Relaxed surfaces of HgS (F-43m)

Miller indices refer to the conventional cell with roughly a = 5.9 Å. A slab's termination, or an adsorbate's site, needn't be the most stable one. Unless it was free, the lattice is the bulk crystal's, which may come from another functional.

A (100) slab (6 Hg and 6 S atoms), relaxed in RPBE:
12
Lattice="6.0774 0 0 0 6.0774 0 0 0 23.2562" pbc="T T F"
Hg 0 0 8.267
S 1.658 1.653 8.512
S 4.42 4.425 8.512
Hg 3.039 0 10.098
Hg 0 3.039 10.085
S 4.567 1.519 11.628
S 1.511 4.558 11.628
Hg 0 0 13.171
Hg 3.039 3.039 13.158
S 1.658 1.386 14.745
S 4.42 4.692 14.745
Hg 0 3.039 14.989

A (100) slab with H added as an adsorbate (1 H, 6 Hg and 6 S atoms, net moment 0.1 μB), relaxed in RPBE with the first 7 atoms held:
13
Lattice="6.0774 0 0 0 6.0774 0 0 0 23.2562" pbc="T T F"
Hg 0 0 7.017
S 1.658 1.653 7.262
S 4.42 4.425 7.262
Hg 3.039 0 8.848
Hg 0 3.039 8.835
S 4.567 1.519 10.378
S 1.511 4.558 10.378
H 0.568 5.508 10.614
Hg 4.001 2.458 12.471
S 3.905 3.271 14.69
Hg 1.773 4.336 15.005
S 5.903 5.592 15.381
Hg 0.984 1.675 16.1

A (100) slab with N added as an adsorbate (6 Hg, 1 N and 6 S atoms, net moment 1 μB), relaxed in RPBE with the first 7 atoms held:
13
Lattice="6.0774 0 0 0 6.0774 0 0 0 23.2562" pbc="T T F"
Hg 0 0 7.017
S 1.658 1.653 7.262
S 4.42 4.425 7.262
Hg 3.039 0 8.848
Hg 0 3.039 8.835
S 4.567 1.519 10.378
S 1.511 4.558 10.378
Hg 5.784 0.312 11.986
Hg 2.39 3.676 12.444
N 0.564 5.55 13.687
S 2.809 3.261 14.738
Hg 4.457 1.584 15.03
S 0.103 5.957 15.187

A (100) slab with N added as an adsorbate (6 Hg, 1 N and 6 S atoms, net moment 1 μB), relaxed in RPBE with the first 7 atoms held:
13
Lattice="6.0774 0 0 0 6.0774 0 0 0 23.2562" pbc="T T F"
Hg 0 0 7.017
S 1.658 1.653 7.262
S 4.42 4.425 7.262
Hg 3.039 0 8.848
Hg 0 3.039 8.835
S 4.567 1.519 10.378
S 1.511 4.558 10.378
Hg 0.734 0.121 11.977
Hg 2.925 2.314 11.966
S 1.143 1.912 13.539
Hg 3.812 4.224 16.96
S 1.196 5.36 17.347
N 0.127 4.455 17.948

A (100) slab with N added as an adsorbate (6 Hg, 1 N and 6 S atoms), relaxed in RPBE with the first 7 atoms held:
13
Lattice="6.0774 0 0 0 6.0774 0 0 0 23.2562" pbc="T T F"
Hg 0 0 7.017
S 1.658 1.653 7.262
S 4.42 4.425 7.262
Hg 3.039 0 8.848
Hg 0 3.039 8.835
S 4.567 1.519 10.378
S 1.511 4.558 10.378
Hg 2.779 3.359 11.949
Hg 5.475 0.665 12.442
N 3.705 2.603 13.653
S 5.95 0.306 14.739
Hg 1.506 4.691 15.011
S 3.207 2.96 15.146

A (100) slab with C added as an adsorbate (1 C, 6 Hg and 6 S atoms), relaxed in RPBE with the first 7 atoms held:
13
Lattice="6.0774 0 0 0 6.0774 0 0 0 23.2562" pbc="T T F"
Hg 0 0 7.017
S 1.658 1.653 7.262
S 4.42 4.425 7.262
Hg 3.039 0 8.848
Hg 0 3.039 8.835
S 4.567 1.519 10.378
S 1.511 4.558 10.378
Hg 0 0 11.943
Hg 3.039 3.039 11.919
S 1.451 1.594 13.374
S 4.626 4.483 13.374
Hg 0 3.039 14.838
C 0 3.039 16.865

A (100) slab (10 Hg and 10 S atoms), relaxed in r2SCAN+rVV10:
20
Lattice="5.8949 0 0 0 5.8949 0 0 0 28.8773" pbc="T T F"
Hg 0 0 8.278
S 1.64 1.645 8.452
S 4.255 4.249 8.452
Hg 2.947 0 9.988
Hg 0 2.947 10.002
S 4.442 1.446 11.493
S 1.453 4.448 11.493
Hg 2.947 2.947 12.895
Hg 0 0 13.036
S 1.474 1.516 14.439
S 4.421 4.379 14.439
Hg 2.947 0 15.842
Hg 0 2.947 15.982
S 4.401 1.446 17.384
S 1.494 4.448 17.384
Hg 0 0 18.89
Hg 2.947 2.947 18.875
S 1.307 1.645 20.425
S 4.588 4.249 20.425
Hg 2.947 0 20.599

A (100) slab with Hg6 beyond the crystal's formula (12 Hg and 6 S atoms), relaxed in r2SCAN+rVV10:
18
Lattice="5.8949 0 0 0 5.8949 0 0 0 28.8773" pbc="T T F"
Hg 1.812 4.447 7.963
Hg 1.368 1.585 9.058
Hg 4.833 4.323 9.059
Hg 3.06 5.86 11.082
S 4.698 1.658 11.376
S 1.43 4.19 11.478
Hg 0.127 0.048 12.883
Hg 3.135 2.934 13.015
S 1.635 1.421 14.438
S 4.582 4.473 14.439
Hg 0.188 2.96 15.862
Hg 3.075 5.846 15.995
S 4.379 1.704 17.399
S 1.751 4.235 17.501
Hg 0.114 0.034 17.796
Hg 1.894 1.567 19.818
Hg 4.312 4.315 19.819
Hg 4.768 1.454 20.915

A (110) slab (11 Hg and 11 S atoms), relaxed in r2SCAN+rVV10:
22
Lattice="4.1683 0 0 0 5.8949 0 0 0 34.9817" pbc="T T F"
S 2.084 1.425 6.896
Hg 0 0.318 7.683
Hg 2.084 2.952 8.871
S 0 4.341 9.313
S 2.084 1.46 11.133
Hg 0 0.044 11.446
Hg 2.084 2.888 13.217
S 0 4.358 13.389
S 2.084 1.451 15.375
Hg 0 5.883 15.464
Hg 2.084 2.877 17.491
S 0 4.359 17.491
Hg 0 5.883 19.518
S 2.084 1.451 19.607
S 0 4.358 21.592
Hg 2.084 2.888 21.764
Hg 0 0.044 23.536
S 2.084 1.46 23.848
S 0 4.341 25.669
Hg 2.084 2.952 26.111
Hg 0 0.318 27.299
S 2.084 1.425 28.086

A (310) slab (15 Hg and 15 S atoms), relaxed in r2SCAN+rVV10 with the first 10 atoms held:
30
Lattice="5.8949 0 0 0 9.3207 0 0 0 27.189" pbc="T T F"
S 4.421 0 11.73
Hg 2.947 4.66 11.73
S 1.474 2.796 12.662
Hg 0 7.457 12.662
Hg 2.947 0.932 13.594
S 4.421 5.592 13.594
Hg 0 3.728 14.527
S 1.474 8.389 14.527
S 4.421 1.864 15.459
Hg 2.947 6.524 15.459
S 1.046 3.946 6.704
Hg 5.599 5.616 7.652
S 4.072 7.448 7.856
Hg 5.833 8.898 8.338
Hg 2.66 3.675 8.362
S 1.699 0.894 9.101
S 4.489 3.868 9.861
Hg 2.801 8.068 10.333
Hg 0 1.937 10.741
S 1.211 6.281 10.687
Hg 0 9.248 16.448
S 1.211 4.904 16.502
Hg 2.801 3.116 16.856
S 4.489 7.317 17.328
S 1.699 0.97 18.088
Hg 2.66 7.51 18.827
Hg 5.833 2.287 18.851
S 4.072 3.737 19.332
Hg 5.599 5.569 19.537
S 1.046 7.239 20.485
